Relaxed structures: P4/mmm NbIr(101) on Fm-3m Cu(100)

5 cells of NbIr(101) on 11 of Cu(100), with [1-1-1] along [01-3]; the film is strained by +3.4% and −0.9% in the plane and −1.1% along its normal. The learned potential PET-MAD placed the film on the substrate, for up to three pairs of terminations. DFT then relaxed up to 6 Å on each side of the interface, with the rest of the substrate held and the rest of the film rigid, and the same atoms of each slab alone.

The interface (77 Cu, 30 Ir and 30 Nb atoms), relaxed in r2SCAN+rVV10:
137
Lattice="2.5239 5.0479 0 -10.0957 7.5718 0 0 0 38.4" pbc="T T F"
Cu -2.524 2.523 7.153
Cu 0 2.523 7.153
Cu -5.048 5.047 7.153
Cu -2.524 5.047 7.153
Cu 0 5.047 7.153
Cu 2.524 5.047 7.153
Cu -7.572 7.571 7.153
Cu -5.048 7.571 7.153
Cu -2.524 7.57 7.153
Cu -7.572 10.095 7.153
Cu -5.048 10.095 7.153
Cu -1.263 1.261 8.871
Cu -3.787 3.785 8.871
Cu -1.263 3.784 8.871
Cu 1.261 3.784 8.871
Cu -6.31 6.308 8.871
Cu -3.787 6.308 8.871
Cu -1.263 6.308 8.871
Cu -8.834 8.832 8.871
Cu -6.31 8.832 8.871
Cu -3.787 8.832 8.871
Cu -6.31 11.356 8.871
Cu 0.001 0.001 10.649
Cu -2.523 2.525 10.649
Cu 0.001 2.525 10.649
Cu -5.047 5.049 10.649
Cu -2.523 5.049 10.649
Cu 0.001 5.049 10.649
Cu -7.571 7.573 10.649
Cu -5.047 7.573 10.649
Cu -2.523 7.573 10.649
Cu -7.571 10.097 10.649
Cu -5.047 10.097 10.649
Cu -1.262 1.262 12.403
Cu -3.786 3.786 12.403
Cu -1.262 3.786 12.403
Cu 1.262 3.786 12.403
Cu -6.31 6.31 12.403
Cu -3.786 6.31 12.403
Cu -1.262 6.31 12.403
Cu -8.834 8.834 12.403
Cu -6.31 8.834 12.403
Cu -3.786 8.834 12.403
Cu -6.31 11.358 12.403
Cu -2.525 2.53 14.166
Cu 0.005 2.526 14.172
Cu -5.052 5.046 14.177
Cu -2.524 5.042 14.171
Cu -0.003 5.042 14.173
Cu -7.572 7.568 14.173
Cu -5.048 7.569 14.164
Cu -2.521 7.574 14.174
Cu -7.574 10.098 14.174
Cu -5.046 10.092 14.174
Cu -7.572 12.612 14.165
Cu -1.264 1.263 15.913
Cu -6.314 6.307 15.938
Cu -3.789 6.314 15.93
Cu -1.261 6.306 15.917
Cu -8.832 8.826 15.924
Cu -6.31 8.825 15.931
Cu -3.784 8.823 15.948
Cu -3.786 3.789 15.951
Cu -1.258 3.775 15.96
Cu 1.259 3.79 15.953
Cu -6.31 11.353 15.952
Cu -0.024 0.043 17.677
Cu -2.521 2.466 17.687
Cu 0.024 2.515 17.731
Cu -5.045 5.055 17.736
Cu -2.528 5.085 17.678
Cu -5.068 7.553 17.694
Cu -2.515 7.575 17.734
Cu -7.555 10.06 17.696
Cu -5.038 10.086 17.708
Cu -0.004 5.053 17.753
Cu -7.585 7.568 17.75
Ir -1.39 6.29 19.781
Ir -8.585 8.882 19.796
Nb -1.2 1.316 19.884
Nb -2.744 3.807 19.931
Ir -6.884 6.288 19.889
Nb -4.073 6.374 19.88
Nb -5.852 8.851 19.903
Ir -3.032 8.859 19.903
Nb -7.103 11.423 19.901
Ir 0.096 3.793 19.973
Ir 0.114 0.336 22.11
Nb 1.395 2.839 22.119
Ir -1.387 2.851 22.143
Ir -2.892 5.384 22.116
Nb -0.151 5.396 22.143
Nb -7.226 7.891 22.124
Ir -4.446 7.897 22.125
Nb -1.664 7.9 22.107
Ir -5.917 10.415 22.124
Nb -5.672 5.362 22.152
Nb -0.016 1.959 24.413
Ir -4.306 4.483 24.413
Nb -1.53 4.483 24.413
Ir 1.246 4.483 24.413
Nb -8.597 7.006 24.413
Ir -5.821 7.006 24.413
Nb -3.044 7.006 24.413
Ir -0.268 7.006 24.413
Ir -7.335 9.53 24.413
Nb -4.559 9.53 24.413
Nb -2.958 3.59 26.681
Ir -0.182 3.59 26.681
Ir -7.249 6.114 26.681
Nb -4.472 6.114 26.681
Ir -1.696 6.114 26.681
Nb 1.08 6.114 26.681
Ir -8.763 8.638 26.681
Nb -5.987 8.638 26.681
Ir -3.211 8.638 26.681
Nb -7.501 11.162 26.681
Nb 1.219 2.678 28.866
Nb -5.848 5.202 28.866
Nb -0.295 5.202 28.866
Nb -7.362 7.726 28.866
Nb -1.809 7.725 28.866
Ir -0.022 0.19 29.118
Ir -1.536 2.713 29.118
Ir -3.05 5.237 29.118
Ir -4.565 7.761 29.118
Ir -6.079 10.285 29.118
Ir -5.104 3.949 31.096
Ir 0.448 3.949 31.096
Ir -6.619 6.473 31.096
Ir -1.066 6.473 31.096
Ir -8.133 8.997 31.096
Nb -0.823 1.422 31.296
Nb -2.338 3.946 31.296
Nb -3.852 6.47 31.296
Nb -5.366 8.994 31.296
Nb -6.881 11.518 31.296

The strained slab of P4/mmm NbIr(101) alone (30 Ir and 30 Nb atoms), relaxed in r2SCAN+rVV10:
60
Lattice="2.5239 5.0479 0 -10.0957 7.5718 0 0 0 25.6" pbc="T T F"
Nb -0.607 1.605 7
Nb -2.122 4.131 6.999
Nb -3.636 6.652 6.998
Nb -5.15 9.172 6.999
Nb -6.664 11.697 7
Ir -4.891 4.134 7.287
Ir 0.663 4.135 7.286
Ir -6.406 6.657 7.287
Ir -0.851 6.66 7.286
Ir -7.92 9.181 7.287
Ir 0.108 0.3 9.243
Ir -1.406 2.824 9.244
Ir -2.921 5.348 9.244
Ir -4.435 7.871 9.244
Ir -5.949 10.395 9.244
Nb 1.371 2.851 9.469
Nb -5.695 5.373 9.469
Nb -0.143 5.374 9.468
Nb -7.21 7.898 9.469
Nb -1.657 7.897 9.468
Nb -0.03 1.931 11.666
Ir -4.321 4.454 11.666
Nb -1.544 4.454 11.666
Ir 1.232 4.454 11.666
Nb -8.611 6.978 11.666
Ir -5.835 6.978 11.666
Nb -3.059 6.978 11.666
Ir -0.282 6.978 11.666
Ir -7.349 9.502 11.666
Nb -4.573 9.502 11.666
Nb -2.972 3.562 13.934
Ir -0.196 3.562 13.934
Ir -7.263 6.086 13.934
Nb -4.487 6.086 13.934
Ir -1.71 6.086 13.934
Nb 1.066 6.086 13.934
Ir -8.777 8.61 13.934
Nb -6.001 8.61 13.934
Ir -3.225 8.61 13.934
Nb -7.515 11.134 13.934
Nb 1.205 2.65 16.119
Nb -5.862 5.173 16.119
Nb -0.309 5.173 16.119
Nb -7.376 7.697 16.119
Nb -1.824 7.697 16.119
Ir -0.036 0.161 16.371
Ir -1.55 2.685 16.371
Ir -3.065 5.209 16.371
Ir -4.579 7.733 16.371
Ir -6.093 10.257 16.371
Ir -5.119 3.921 18.35
Ir 0.434 3.921 18.35
Ir -6.633 6.445 18.35
Ir -1.08 6.445 18.35
Ir -8.147 8.969 18.35
Nb -0.838 1.394 18.549
Nb -2.352 3.918 18.549
Nb -3.866 6.441 18.549
Nb -5.381 8.966 18.549
Nb -6.895 11.489 18.549
